Relaxed structures from a DFT study of the reaction O-ZrCl3* + H2O + H2O → O-ZrCl2(OH)* + HCl + H2O (co-reactant's ligand exchange; following O-H* + ZrCl4 → O-ZrCl3* + HCl; the grafted Zr is bonded to one O and one OH of the surface) on α-cristobalite SiO2(101) with 4.9 single silanols per nm²

They can include metastable forms and reference structures, such as a clean host or a free molecule. Learned potentials proposed many of the starting structures, and made any amorphous part.

A slab (Cl3H19O66Si32Zr), relaxed in r2SCAN+rVV10 with the first 40 atoms held:
121
Lattice="12.8567 0 0 -2.0524 12.6918 0 0 0 25" pbc="T T F"
H 7.08 2.814 6
H 3.353 5.987 6
H -0.375 9.16 6
H 8.755 12.333 6
H 1.73 0.184 6.474
H 10.859 3.357 6.474
H 7.132 6.53 6.474
H 3.405 9.703 6.474
O 5.86 1.102 7.332
O 2.133 4.275 7.332
O 11.262 7.448 7.332
O 7.535 10.621 7.332
Si 6.589 2.542 7.355
Si 2.862 5.715 7.355
Si -0.866 8.888 7.355
Si 8.264 12.061 7.355
Si 2.254 0.295 7.843
O 9.267 0.518 7.774
Si 11.383 3.467 7.843
O 5.539 3.691 7.774
Si 7.656 6.64 7.843
O 1.812 6.864 7.774
Si 3.929 9.813 7.843
O 10.941 10.037 7.774
O 0 2.816 7.898
O 9.129 5.989 7.898
O 5.402 9.162 7.898
O 1.675 12.335 7.898
Si 5.232 0.017 8.345
O 2.383 1.84 8.29
Si 1.505 3.19 8.345
O 11.512 5.013 8.29
Si 10.634 6.363 8.345
O 7.785 8.186 8.29
Si 6.907 9.536 8.345
O 4.058 11.358 8.29
O 7.806 2.577 8.414
O 4.078 5.75 8.414
O 0.351 8.923 8.414
O 9.481 12.096 8.414
Si 1.646 8.064 8.847
Si 9.106 1.719 8.856
O 10.407 2.675 8.864
Si 5.377 4.89 8.852
O 6.678 5.849 8.864
O 2.954 9.016 8.866
Si 10.785 11.239 8.852
O -0.775 12.199 8.861
O 5.231 0.671 9.824
O 1.524 3.852 9.809
O 10.639 7.01 9.825
O 6.937 10.155 9.834
O 5.193 4.299 10.344
O 1.409 7.477 10.33
O 8.928 1.151 10.362
O 10.637 10.657 10.352
O 0.072 2.187 11.223
Si 0.852 3.606 11.247
O 1.76 11.696 11.25
Si 4.579 0.43 11.279
O 9.216 5.338 11.252
Si 9.995 6.758 11.279
O 5.499 8.518 11.307
Si 6.294 9.925 11.291
O -0.173 4.806 11.582
O 5.279 11.141 11.608
O 3.574 1.629 11.667
O 8.976 7.958 11.655
Si 1.925 7.67 11.85
Si 9.421 1.356 11.895
Si 5.679 4.514 11.875
Si -1.733 10.894 11.881
O 3.394 7.018 12.006
O 10.893 0.749 12.139
O 7.15 3.902 12.117
O 5.806 6.085 12.226
O 2.084 9.234 12.22
O -0.272 10.274 12.172
O -1.621 12.464 12.228
O 9.524 2.918 12.284
Si 4.917 7.42 12.346
O 5.773 0.429 12.376
Si 12.443 1.139 12.367
O 2.02 3.641 12.356
Si 8.688 4.296 12.385
O 11.163 6.79 12.394
O 7.461 9.959 12.41
Si 1.289 10.632 12.384
Si -0.382 5.913 12.748
Si 5.039 12.279 12.728
Si 3.33 2.793 12.78
O 4.626 3.76 12.841
O 0.898 6.899 12.833
Si 8.802 9.119 12.769
O 10.051 10.137 12.822
O 8.378 0.552 12.85
O -0.181 1.815 13.829
O 8.882 4.989 13.846
O 1.672 11.28 13.817
O 5.053 8.006 13.859
H 0.718 1.762 14.187
O 2.914 2.188 14.22
H 9.781 4.97 14.201
O -0.733 5.184 14.158
O 4.704 11.519 14.159
H -0.334 4.325 14.334
O 8.591 8.494 14.258
H 8.605 7.536 14.352
H 4.228 8.162 14.361
H 5.43 10.955 14.554
H 3.61 1.852 14.809
H 5.954 9.056 14.92
H 7.24 9.747 15.364
O 6.278 9.837 15.423
Zr 2.696 11.423 15.468
Cl 5.383 1.102 15.744
Cl 2.923 8.994 15.723
H 5.14 10.596 16.722
O 4.447 11.242 16.966
Cl 0.925 11.625 17.003
H 4.882 12.087 17.133

A slab (Cl3H19O66Si32Zr), relaxed in r2SCAN+rVV10 with the first 40 atoms held:
121
Lattice="12.8567 0 0 -2.0524 12.6918 0 0 0 25" pbc="T T F"
H 7.08 2.814 6
H 3.353 5.987 6
H -0.375 9.16 6
H 8.755 12.333 6
H 1.73 0.184 6.474
H 10.859 3.357 6.474
H 7.132 6.53 6.474
H 3.405 9.703 6.474
O 5.86 1.102 7.332
O 2.133 4.275 7.332
O 11.262 7.448 7.332
O 7.535 10.621 7.332
Si 6.589 2.542 7.355
Si 2.862 5.715 7.355
Si -0.866 8.888 7.355
Si 8.264 12.061 7.355
Si 2.254 0.295 7.843
O 9.267 0.518 7.774
Si 11.383 3.467 7.843
O 5.539 3.691 7.774
Si 7.656 6.64 7.843
O 1.812 6.864 7.774
Si 3.929 9.813 7.843
O 10.941 10.037 7.774
O 0 2.816 7.898
O 9.129 5.989 7.898
O 5.402 9.162 7.898
O 1.675 12.335 7.898
Si 5.232 0.017 8.345
O 2.383 1.84 8.29
Si 1.505 3.19 8.345
O 11.512 5.013 8.29
Si 10.634 6.363 8.345
O 7.785 8.186 8.29
Si 6.907 9.536 8.345
O 4.058 11.358 8.29
O 7.806 2.577 8.414
O 4.078 5.75 8.414
O 0.351 8.923 8.414
O 9.481 12.096 8.414
Si 1.647 8.064 8.848
Si 9.106 1.72 8.856
O 10.407 2.676 8.864
Si 5.377 4.89 8.852
O 6.678 5.848 8.864
O 2.954 9.016 8.865
Si 10.785 11.239 8.851
O -0.775 12.199 8.861
O 5.229 0.663 9.828
O 1.52 3.86 9.804
O 10.64 7.009 9.825
O 6.94 10.157 9.834
O 5.19 4.292 10.342
O 1.416 7.479 10.333
O 8.931 1.153 10.364
O 10.633 10.658 10.351
O 0.073 2.195 11.22
Si 0.848 3.617 11.242
O 9.208 5.343 11.249
Si 4.575 0.432 11.284
Si 9.991 6.761 11.277
O 5.492 8.519 11.294
Si 6.292 9.923 11.288
O 1.741 11.707 11.265
O -0.18 4.815 11.577
O 8.974 7.964 11.646
O 5.28 11.14 11.609
O 3.582 1.641 11.669
Si 9.423 1.363 11.897
Si 5.675 4.513 11.872
Si 1.923 7.68 11.856
Si -1.742 10.899 11.882
O 3.392 7.031 12.024
O 10.895 0.76 12.145
O 7.145 3.9 12.115
O 5.806 6.086 12.207
O 2.075 9.247 12.215
O -0.287 10.274 12.179
O -1.624 12.471 12.222
O 9.522 2.925 12.285
O 2.021 3.66 12.344
Si 4.922 7.422 12.341
O 5.769 0.415 12.383
Si 12.446 1.149 12.368
Si 8.682 4.301 12.383
O 11.155 6.792 12.397
O 7.451 9.951 12.415
Si 1.271 10.638 12.396
Si -0.387 5.919 12.747
Si 5.045 12.279 12.728
O 8.379 0.556 12.849
Si 3.322 2.806 12.777
O 4.621 3.77 12.844
O 0.891 6.908 12.832
Si 8.799 9.118 12.767
O 10.037 10.148 12.821
O -0.168 1.826 13.827
O 8.874 4.999 13.843
O 1.642 11.288 13.835
O 5.086 8.002 13.853
H 0.74 1.795 14.166
O 2.879 2.204 14.21
H 9.77 4.971 14.204
O -0.734 5.186 14.156
O 4.731 11.506 14.166
H -0.335 4.326 14.329
H 8.607 7.523 14.338
O 8.6 8.483 14.253
H 4.256 8.162 14.356
H 5.471 10.944 14.541
H 3.568 1.826 14.786
H 5.987 9.037 14.866
H 7.26 9.736 15.364
O 6.296 9.814 15.391
Zr 2.761 11.405 15.43
Cl 5.334 1.093 15.649
Cl 2.835 8.916 15.552
H 5.214 10.507 16.612
O 4.488 11.083 16.942
Cl 1.217 11.49 17.217
H 4.169 10.691 17.763

A slab (Cl3H19O66Si32Zr), relaxed in r2SCAN+rVV10 with the first 40 atoms held:
121
Lattice="12.8567 0 0 -2.0524 12.6918 0 0 0 25" pbc="T T F"
H 7.08 2.814 6
H 3.353 5.987 6
H -0.375 9.16 6
H 8.755 12.333 6
H 1.73 0.184 6.474
H 10.859 3.357 6.474
H 7.132 6.53 6.474
H 3.405 9.703 6.474
O 5.86 1.102 7.332
O 2.133 4.275 7.332
O 11.262 7.448 7.332
O 7.535 10.621 7.332
Si 6.589 2.542 7.355
Si 2.862 5.715 7.355
Si -0.866 8.888 7.355
Si 8.264 12.061 7.355
Si 2.254 0.295 7.843
O 9.267 0.518 7.774
Si 11.383 3.467 7.843
O 5.539 3.691 7.774
Si 7.656 6.64 7.843
O 1.812 6.864 7.774
Si 3.929 9.813 7.843
O 10.941 10.037 7.774
O 0 2.816 7.898
O 9.129 5.989 7.898
O 5.402 9.162 7.898
O 1.675 12.335 7.898
Si 5.232 0.017 8.345
O 2.383 1.84 8.29
Si 1.505 3.19 8.345
O 11.512 5.013 8.29
Si 10.634 6.363 8.345
O 7.785 8.186 8.29
Si 6.907 9.536 8.345
O 4.058 11.358 8.29
O 7.806 2.577 8.414
O 4.078 5.75 8.414
O 0.351 8.923 8.414
O 9.481 12.096 8.414
Si 1.646 8.064 8.847
Si 9.106 1.719 8.856
O 10.407 2.676 8.864
Si 5.377 4.89 8.852
O 6.678 5.849 8.864
O 2.954 9.016 8.866
Si 10.785 11.239 8.852
O -0.775 12.2 8.861
O 5.232 0.671 9.823
O 1.522 3.852 9.809
O 10.637 7.011 9.824
O 6.938 10.155 9.835
O 5.192 4.299 10.344
O 1.41 7.475 10.329
O 8.93 1.151 10.363
O 10.639 10.656 10.351
O 0.072 2.189 11.228
Si 0.853 3.607 11.249
O 1.759 11.698 11.248
Si 4.579 0.431 11.279
O 9.219 5.337 11.251
Si 9.994 6.759 11.279
O 5.499 8.518 11.309
Si 6.294 9.925 11.291
O -0.171 4.808 11.587
O 5.279 11.142 11.605
O 3.575 1.63 11.667
O 8.973 7.956 11.657
Si 1.926 7.67 11.848
Si 9.422 1.355 11.896
Si 5.68 4.513 11.874
Si -1.731 10.893 11.881
O 3.395 7.017 12.005
O 10.894 0.749 12.142
O 7.151 3.902 12.112
O 5.807 6.084 12.224
O 2.088 9.235 12.213
O -0.271 10.275 12.175
O -1.621 12.464 12.225
O 9.525 2.918 12.285
Si 4.917 7.418 12.345
O 5.773 0.429 12.376
Si 12.444 1.138 12.37
O 2.023 3.642 12.356
Si 8.689 4.296 12.382
O 11.164 6.793 12.393
O 7.461 9.96 12.411
Si 1.291 10.632 12.382
Si -0.382 5.918 12.75
Si 5.039 12.278 12.727
O 8.378 0.553 12.85
Si 3.332 2.793 12.78
O 4.629 3.759 12.841
O 0.899 6.903 12.833
Si 8.802 9.12 12.771
O 10.051 10.136 12.821
O -0.177 1.808 13.834
O 8.88 4.99 13.844
O 1.678 11.279 13.814
O 5.054 8.002 13.86
H 0.724 1.758 14.187
O 2.915 2.187 14.22
H 9.779 4.971 14.201
O -0.737 5.196 14.163
O 4.707 11.517 14.157
O 8.592 8.498 14.261
H -0.323 4.348 14.354
H 8.597 7.539 14.354
H 4.228 8.152 14.364
H 5.434 10.953 14.549
H 3.609 1.846 14.808
H 5.951 9.052 14.917
H 7.242 9.732 15.36
O 6.281 9.829 15.421
Zr 2.693 11.407 15.47
Cl 2.912 8.976 15.714
Cl 5.372 1.086 15.76
H 5.152 10.582 16.7
O 4.451 11.217 16.954
Cl 0.909 11.596 16.991
H 4.877 12.066 17.125

A slab (Cl3H19O66Si32Zr), relaxed in r2SCAN+rVV10 with the first 40 atoms held:
121
Lattice="12.8567 0 0 -2.0524 12.6918 0 0 0 25" pbc="T T F"
H 7.08 2.814 6
H 3.353 5.987 6
H -0.375 9.16 6
H 8.755 12.333 6
H 1.73 0.184 6.474
H 10.859 3.357 6.474
H 7.132 6.53 6.474
H 3.405 9.703 6.474
O 5.86 1.102 7.332
O 2.133 4.275 7.332
O 11.262 7.448 7.332
O 7.535 10.621 7.332
Si 6.589 2.542 7.355
Si 2.862 5.715 7.355
Si -0.866 8.888 7.355
Si 8.264 12.061 7.355
Si 2.254 0.294 7.843
O 9.266 0.518 7.774
Si 11.383 3.467 7.843
O 5.539 3.691 7.774
Si 7.656 6.64 7.843
O 1.812 6.864 7.774
Si 3.929 9.813 7.843
O 10.942 10.037 7.774
O 0 2.816 7.898
O 9.129 5.989 7.898
O 5.402 9.162 7.898
O 1.675 12.335 7.898
Si 5.232 0.017 8.345
O 2.383 1.84 8.29
Si 1.505 3.19 8.345
O 11.512 5.013 8.29
Si 10.634 6.363 8.345
O 7.785 8.186 8.29
Si 6.907 9.536 8.345
O 4.058 11.358 8.29
O 7.806 2.577 8.414
O 4.078 5.75 8.414
O 0.351 8.923 8.414
O 9.48 12.096 8.414
Si 9.108 1.721 8.843
Si 1.648 8.063 8.85
Si 10.774 11.237 8.848
O 10.408 2.677 8.864
Si 5.38 4.892 8.853
O 6.679 5.851 8.863
O 2.952 9.019 8.866
O -0.773 12.186 8.867
O 5.256 0.648 9.835
O 1.541 3.812 9.832
O 10.682 7.015 9.819
O 6.908 10.165 9.835
O 8.927 1.13 10.333
O 1.447 7.474 10.34
O 10.516 10.66 10.332
O 5.219 4.311 10.352
O 9.282 5.308 11.21
Si 4.651 0.388 11.308
O 0.195 2.101 11.297
Si 0.938 3.537 11.301
Si 10.047 6.731 11.269
O 5.556 8.487 11.331
Si 6.33 9.907 11.316
O 1.854 11.642 11.28
O 9.011 7.908 11.641
O 3.626 1.564 11.709
O -0.112 4.713 11.656
O 5.309 11.089 11.734
Si 9.502 1.34 11.83
Si 11.11 10.792 11.829
Si 5.75 4.492 11.874
Si 1.97 7.638 11.861
O -0.273 10.133 11.853
O 10.958 0.676 12.002
O 3.449 7.014 12.03
O 7.231 3.881 12.073
O 9.644 2.902 12.204
Si 8.776 4.256 12.339
O 5.853 6.055 12.276
O 2.101 9.196 12.276
Si 1.22 10.553 12.293
O -1.584 12.336 12.275
O 5.849 0.419 12.4
Si 12.492 1.026 12.377
O 2.123 3.594 12.397
O 11.216 6.738 12.386
Si 4.971 7.4 12.381
O 7.534 9.944 12.39
O 8.457 0.606 12.819
Si 3.431 2.738 12.819
O 4.734 3.699 12.842
Si -0.333 5.867 12.77
O 0.957 6.841 12.834
Si 8.822 9.049 12.776
O 10.133 9.994 12.84
Si 5.141 12.302 12.781
O 8.982 4.909 13.816
O 1.232 11.173 13.784
O -0.23 1.664 13.863
O 5.013 8.011 13.897
H 9.884 4.871 14.162
O -0.701 5.195 14.207
O 8.45 8.377 14.208
O 3.106 2.156 14.287
H 5.891 8.144 14.276
O 4.984 11.659 14.281
H 8.895 7.559 14.447
H 0.395 1.249 14.469
H -0.223 4.397 14.458
H 3.766 1.668 14.794
H 4.019 10.448 14.898
H 3.428 9.012 15.039
H 4.722 12.291 14.968
O 3.331 9.916 15.372
Zr 1.348 10.961 15.693
Cl 0.525 8.719 15.956
Cl 4.91 0.181 16.245
Cl -0.65 12.174 16.255
O 1.759 10.616 17.979
H 1.167 9.994 18.415
H 1.863 11.392 18.54

A slab (Cl3H15O64Si32Zr), relaxed in r2SCAN+rVV10 with the first 40 atoms held:
115
Lattice="12.8567 0 0 -2.0524 12.6918 0 0 0 25" pbc="T T F"
H 7.08 2.814 6
H 3.353 5.987 6
H -0.375 9.16 6
H 8.755 12.333 6
H 1.73 0.184 6.474
H 10.859 3.357 6.474
H 7.132 6.53 6.474
H 3.405 9.703 6.474
O 5.86 1.102 7.332
O 2.133 4.275 7.332
O 11.262 7.448 7.332
O 7.535 10.621 7.332
Si 6.589 2.542 7.355
Si 2.862 5.715 7.355
Si -0.866 8.888 7.355
Si 8.264 12.061 7.355
Si 2.254 0.294 7.843
O 9.266 0.518 7.774
Si 11.383 3.467 7.843
O 5.539 3.691 7.774
Si 7.656 6.64 7.843
O 1.812 6.864 7.774
Si 3.929 9.813 7.843
O 10.942 10.037 7.774
O 0 2.816 7.898
O 9.129 5.989 7.898
O 5.402 9.162 7.898
O 1.675 12.335 7.898
Si 5.232 0.017 8.345
O 2.383 1.84 8.29
Si 1.505 3.19 8.345
O 11.512 5.013 8.29
Si 10.634 6.363 8.345
O 7.785 8.186 8.29
Si 6.907 9.536 8.345
O 4.058 11.358 8.29
O 7.806 2.577 8.414
O 4.078 5.75 8.414
O 0.351 8.923 8.414
O 9.48 12.096 8.414
Si 9.102 1.718 8.849
Si 5.379 4.894 8.849
Si 10.775 11.24 8.848
O 10.408 2.67 8.864
O 6.681 5.847 8.865
Si 1.648 8.067 8.858
O 2.955 9.016 8.864
O -0.772 12.189 8.866
O 5.296 0.653 9.829
O 1.558 3.785 9.847
O 10.648 6.992 9.831
O 6.941 10.158 9.83
O 8.878 1.129 10.333
O 5.179 4.324 10.347
O 10.536 10.685 10.343
O 1.436 7.528 10.368
O 1.876 11.547 11.138
O 0.086 2.094 11.222
Si 4.661 0.294 11.26
Si 0.902 3.489 11.289
O 9.283 5.285 11.279
Si 10.036 6.719 11.3
O 5.546 8.447 11.266
Si 6.326 9.867 11.289
O 3.577 1.437 11.642
O 5.28 11.047 11.648
O -0.084 4.702 11.662
O 9.01 7.9 11.686
Si 9.413 1.302 11.85
Si 5.708 4.487 11.867
Si 1.951 7.664 11.9
O -0.292 10.203 11.936
Si 11.082 10.835 11.856
O 10.874 0.634 11.995
O 7.178 3.859 12.041
O 3.434 7.051 12.034
Si 12.393 1.054 12.341
O 9.561 2.856 12.251
O 5.781 6.026 12.336
Si 1.226 10.596 12.282
O -1.642 12.385 12.316
O 5.79 0.312 12.417
O 2.065 3.41 12.427
Si 8.715 4.23 12.375
O 11.235 6.724 12.382
Si 4.968 7.42 12.384
O 2.049 9.214 12.381
O 7.495 9.894 12.395
Si 3.434 2.621 12.719
O 8.38 0.531 12.827
O 4.677 3.637 12.794
Si -0.329 5.845 12.786
Si 8.816 9.052 12.818
O 10.099 10.034 12.843
Si 5.094 12.184 12.779
O 0.951 6.833 12.856
O 1.312 11.466 13.654
O 12.535 1.818 13.77
O 8.796 4.848 13.867
O 5.194 8.031 13.87
H 4.931 8.938 14.065
O 3.392 1.886 14.22
O -0.662 5.14 14.208
H 9.658 5.08 14.229
O 4.921 11.38 14.18
H -0.423 4.21 14.3
O 8.663 8.448 14.304
H 0.041 1.326 14.519
H 7.839 8.001 14.518
H 3.965 2.359 14.844
H 4.875 11.884 15
Zr 1.425 12.394 15.328
Cl 1.329 0.307 16.142
Cl 5.441 0.891 16.112
Cl 1.813 10.53 16.687

A slab (Cl2H16O65Si32Zr), relaxed in r2SCAN+rVV10 with the first 40 atoms held:
116
Lattice="12.8567 0 0 -2.0524 12.6918 0 0 0 25" pbc="T T F"
H 7.08 2.814 6
H 3.353 5.987 6
H -0.375 9.16 6
H 8.755 12.333 6
H 1.73 0.184 6.474
H 10.859 3.357 6.474
H 7.132 6.53 6.474
H 3.405 9.703 6.474
O 5.86 1.102 7.332
O 2.133 4.275 7.332
O 11.262 7.448 7.332
O 7.535 10.621 7.332
Si 6.589 2.542 7.355
Si 2.862 5.715 7.355
Si -0.866 8.888 7.355
Si 8.264 12.061 7.355
Si 2.254 0.295 7.843
O 9.267 0.518 7.774
Si 11.383 3.467 7.843
O 5.539 3.691 7.774
Si 7.656 6.64 7.843
O 1.812 6.864 7.774
Si 3.929 9.813 7.843
O 10.941 10.037 7.774
O 0 2.816 7.898
O 9.129 5.989 7.898
O 5.402 9.162 7.898
O 1.675 12.335 7.898
Si 5.232 0.017 8.345
O 2.383 1.84 8.29
Si 1.505 3.19 8.345
O 11.512 5.013 8.29
Si 10.634 6.363 8.345
O 7.785 8.186 8.29
Si 6.907 9.536 8.345
O 4.058 11.358 8.29
O 7.806 2.577 8.414
O 4.078 5.75 8.414
O 0.351 8.923 8.414
O 9.481 12.096 8.414
Si 1.65 8.064 8.85
Si 9.105 1.719 8.855
O 10.407 2.674 8.864
Si 5.379 4.894 8.852
O 6.68 5.85 8.863
O 2.951 9.022 8.864
Si 10.781 11.237 8.855
O -0.775 12.195 8.863
O 5.218 0.659 9.829
O 1.518 3.831 9.822
O 10.654 7.006 9.822
O 6.938 10.188 9.818
O 1.459 7.464 10.336
O 8.912 1.15 10.358
O 5.198 4.329 10.354
O 10.6 10.662 10.355
O 0.056 2.175 11.246
O 9.205 5.343 11.244
O 5.449 8.534 11.206
Si 4.545 0.449 11.28
Si 0.837 3.595 11.26
Si 9.982 6.765 11.265
Si 6.256 9.935 11.25
O 1.691 11.735 11.278
O 3.569 1.677 11.647
O -0.182 4.807 11.58
O 8.96 7.972 11.592
O 5.237 11.148 11.579
Si 9.391 1.359 11.894
Si 5.672 4.564 11.886
Si 1.93 7.695 11.868
Si 11.063 10.87 11.896
O 10.858 0.748 12.142
O 7.135 3.943 12.147
O 3.406 7.094 12.125
O 5.802 6.134 12.243
O 2.047 9.268 12.199
O -0.329 10.254 12.164
O 9.497 2.922 12.278
O -1.678 12.439 12.262
O 5.736 0.444 12.384
Si 12.407 1.127 12.384
O 1.992 3.632 12.387
Si 8.683 4.311 12.388
O 11.141 6.795 12.392
Si 4.947 7.496 12.355
O 7.401 9.95 12.39
Si 1.223 10.643 12.39
Si -0.396 5.924 12.738
Si 8.729 9.09 12.745
Si 5.007 12.281 12.703
O 8.335 0.56 12.837
Si 3.333 2.821 12.783
O 4.605 3.818 12.84
O 0.88 6.916 12.822
O 9.992 10.093 12.83
O -0.228 1.809 13.846
O 8.915 5.002 13.845
O 5.169 8.211 13.805
O 1.573 11.249 13.842
O 4.639 11.499 14.12
H 0.644 1.699 14.248
O 2.999 2.183 14.231
H 9.814 4.944 14.197
O -0.741 5.2 14.154
H 6.061 8.144 14.174
O 8.375 8.365 14.158
H -0.334 4.346 14.334
H 8.754 7.496 14.325
H 4.982 10.601 14.255
H 3.737 1.984 14.832
Zr 2.637 11.613 15.442
Cl 5.539 1.17 15.79
O 3.597 10.088 16.124
H 3.434 9.344 16.705
Cl 0.883 11.695 17.024

A slab (Cl2H16O65Si32Zr), relaxed in r2SCAN+rVV10 with the first 40 atoms held:
116
Lattice="12.8567 0 0 -2.0524 12.6918 0 0 0 25" pbc="T T F"
H 7.08 2.814 6
H 3.353 5.987 6
H -0.375 9.16 6
H 8.755 12.333 6
H 1.73 0.184 6.474
H 10.859 3.357 6.474
H 7.132 6.53 6.474
H 3.405 9.703 6.474
O 5.86 1.102 7.332
O 2.133 4.275 7.332
O 11.262 7.448 7.332
O 7.535 10.621 7.332
Si 6.589 2.542 7.355
Si 2.862 5.715 7.355
Si -0.866 8.888 7.355
Si 8.264 12.061 7.355
Si 2.254 0.294 7.843
O 9.266 0.518 7.774
Si 11.383 3.467 7.843
O 5.539 3.691 7.774
Si 7.656 6.64 7.843
O 1.812 6.864 7.774
Si 3.929 9.813 7.843
O 10.942 10.037 7.774
O 0 2.816 7.898
O 9.129 5.989 7.898
O 5.402 9.162 7.898
O 1.675 12.335 7.898
Si 5.232 0.017 8.345
O 2.383 1.84 8.29
Si 1.505 3.19 8.345
O 11.512 5.013 8.29
Si 10.634 6.363 8.345
O 7.785 8.186 8.29
Si 6.907 9.536 8.345
O 4.058 11.358 8.29
O 7.806 2.577 8.414
O 4.078 5.75 8.414
O 0.351 8.923 8.414
O 9.48 12.096 8.414
Si 1.649 8.063 8.848
Si 9.107 1.72 8.851
O 10.408 2.675 8.863
Si 5.377 4.892 8.851
O 6.679 5.848 8.864
O 2.95 9.022 8.865
Si 10.782 11.238 8.851
O -0.774 12.195 8.862
O 5.239 0.656 9.832
O 1.531 3.845 9.815
O 10.631 7.012 9.823
O 6.934 10.161 9.832
O 5.18 4.305 10.341
O 1.45 7.461 10.332
O 10.608 10.663 10.349
O 8.933 1.14 10.351
O 0.081 2.193 11.235
Si 4.572 0.441 11.283
Si 0.861 3.612 11.258
O 9.201 5.387 11.295
Si 9.987 6.802 11.288
O 5.45 8.547 11.296
Si 6.282 9.93 11.283
O 1.737 11.716 11.273
O -0.155 4.818 11.591
O 8.984 8.02 11.635
O 5.28 11.171 11.592
O 3.584 1.655 11.654
Si 9.441 1.385 11.871
Si 5.689 4.533 11.863
Si 1.95 7.666 11.856
Si -1.76 10.89 11.878
O 10.899 0.754 12.13
O 7.149 3.887 12.078
O 3.416 7.04 12.085
O -0.299 10.246 12.126
O 9.549 2.949 12.226
O 5.827 6.103 12.205
O 2.088 9.242 12.194
O -1.614 12.461 12.222
O 5.754 0.434 12.403
Si 12.449 1.136 12.369
O 2.024 3.635 12.378
Si 8.677 4.304 12.387
O 11.176 6.82 12.381
Si 4.952 7.445 12.387
O 7.428 9.966 12.418
Si 1.251 10.611 12.356
Si -0.382 5.935 12.748
Si 5.062 12.325 12.689
O 8.378 0.608 12.831
Si 3.353 2.809 12.78
O 4.637 3.787 12.839
O 0.904 6.918 12.834
Si 8.781 9.141 12.798
O 10.034 10.159 12.842
O -0.184 1.801 13.837
O 1.596 11.204 13.828
O 8.79 4.906 13.883
O 5.243 7.99 13.878
O 4.747 11.571 14.146
H 0.707 1.74 14.206
O 2.989 2.173 14.223
H 9.668 5.102 14.23
O -0.725 5.221 14.164
H -0.362 4.345 14.333
O 8.643 8.499 14.271
H 7.872 7.949 14.441
H 4.638 8.546 14.407
H 5.383 10.901 14.435
H 3.692 1.842 14.802
Zr 2.752 11.268 15.375
O 3.866 9.618 15.6
Cl 5.271 0.842 16.054
H 3.667 9.011 16.319
Cl 1.295 10.677 17.13

A slab (Cl2H16O65Si32Zr), relaxed in r2SCAN+rVV10 with the first 40 atoms held:
116
Lattice="12.8567 0 0 -2.0524 12.6918 0 0 0 25" pbc="T T F"
H 7.08 2.814 6
H 3.353 5.987 6
H -0.375 9.16 6
H 8.755 12.333 6
H 1.73 0.184 6.474
H 10.859 3.357 6.474
H 7.132 6.53 6.474
H 3.405 9.703 6.474
O 5.86 1.102 7.332
O 2.133 4.275 7.332
O 11.262 7.448 7.332
O 7.535 10.621 7.332
Si 6.589 2.542 7.355
Si 2.862 5.715 7.355
Si -0.866 8.888 7.355
Si 8.264 12.061 7.355
Si 2.254 0.294 7.843
O 9.266 0.518 7.774
Si 11.383 3.467 7.843
O 5.539 3.691 7.774
Si 7.656 6.64 7.843
O 1.812 6.864 7.774
Si 3.929 9.813 7.843
O 10.942 10.037 7.774
O 0 2.816 7.898
O 9.129 5.989 7.898
O 5.402 9.162 7.898
O 1.675 12.335 7.898
Si 5.232 0.017 8.345
O 2.383 1.84 8.29
Si 1.505 3.19 8.345
O 11.512 5.013 8.29
Si 10.634 6.363 8.345
O 7.785 8.186 8.29
Si 6.907 9.536 8.345
O 4.058 11.358 8.29
O 7.806 2.577 8.414
O 4.078 5.75 8.414
O 0.351 8.923 8.414
O 9.48 12.096 8.414
Si 1.645 8.063 8.846
Si 9.105 1.718 8.857
O 10.408 2.672 8.865
Si 5.378 4.896 8.856
O 6.682 5.847 8.863
O 2.952 9.016 8.867
Si 10.782 11.238 8.853
O -0.775 12.197 8.862
O 5.229 0.65 9.833
O 1.532 3.832 9.821
O 10.647 7.002 9.825
O 6.967 10.167 9.827
O 1.403 7.461 10.323
O 8.91 1.152 10.362
O 5.186 4.361 10.369
O 10.613 10.663 10.351
O 0.072 2.151 11.216
O 5.506 8.478 11.199
Si 4.576 0.403 11.287
Si 0.854 3.569 11.255
O 9.243 5.311 11.257
Si 10.001 6.745 11.277
Si 6.31 9.883 11.266
O 1.737 11.681 11.268
O -0.17 4.768 11.591
O 8.973 7.938 11.63
O 5.275 11.086 11.588
O 3.591 1.616 11.678
Si 1.916 7.647 11.843
Si 9.396 1.339 11.899
Si 5.664 4.56 11.905
Si 11.088 10.87 11.887
O 3.393 7.014 11.999
O 10.874 0.738 12.123
O 7.134 3.943 12.123
O -0.305 10.241 12.147
O 2.06 9.21 12.215
O 9.482 2.894 12.314
O 5.768 6.115 12.344
Si 4.903 7.478 12.321
O -1.645 12.438 12.26
O 5.769 0.378 12.387
Si 12.422 1.116 12.364
O 2.007 3.582 12.385
Si 8.681 4.295 12.396
O 11.177 6.775 12.385
O 7.436 9.886 12.419
Si 1.25 10.599 12.38
Si -0.383 5.885 12.748
Si 5.042 12.219 12.707
O 8.362 0.508 12.842
Si 3.346 2.775 12.793
O 4.617 3.771 12.847
O 0.905 6.864 12.832
Si 8.791 9.063 12.791
O 10.019 10.113 12.823
O 5.035 8.343 13.696
O -0.22 1.818 13.82
O 1.603 11.202 13.837
O 8.859 4.994 13.854
H 5.035 10.483 14.142
O 4.688 11.394 14.115
H 0.658 1.721 14.213
O 3.005 2.156 14.25
H 9.758 5.036 14.205
O -0.73 5.158 14.161
H -0.399 4.263 14.293
H 8.409 7.468 14.305
O 8.684 8.388 14.252
H 4.583 8.093 14.509
H 3.748 1.921 14.827
Zr 2.691 11.535 15.416
Cl 5.621 1.092 15.683
Cl 3.658 9.518 16.317
O 1.332 11.723 16.721
H 0.842 11.826 17.534
